Relaxed crystal structures

HoNiSi2 (Cmcm), relaxed in r2SCAN:
{"group": "Cmcm", "cell": {"a": 3.949, "b": 16.345, "c": 3.938}, "sites": [["Ho", "4c", 0, 0.1062, 0.25], ["Ni", "4c", 0, 0.3228, 0.25], ["Si", "4c", 0, 0.4599, 0.25], ["Si", "4c", 0, 0.7497, 0.25]]}

HfNi6Si4 (R-3m), relaxed in PBEsol:
{"group": "R-3m", "cell": {"a": 4.878, "c": 18.726}, "sites": [["Hf", "3a", 0, 0, 0], ["Ni", "18h", 0.498, 0.502, 0.1001], ["Si", "6c", 0, 0, 0.1357], ["Si", "6c", 0, 0, 0.3318]]}

NiSi2P3 (Imm2), relaxed in r2SCAN:
{"group": "Imm2", "cell": {"a": 3.511, "b": 11.086, "c": 5.284}, "sites": [["Ni", "2a", 0, 0, 0], ["Si", "4d", 0, 0.3352, 0.0098], ["P", "2b", 0, 0.5, 0.2585], ["P", "4d", 0, 0.162, 0.2408]]}
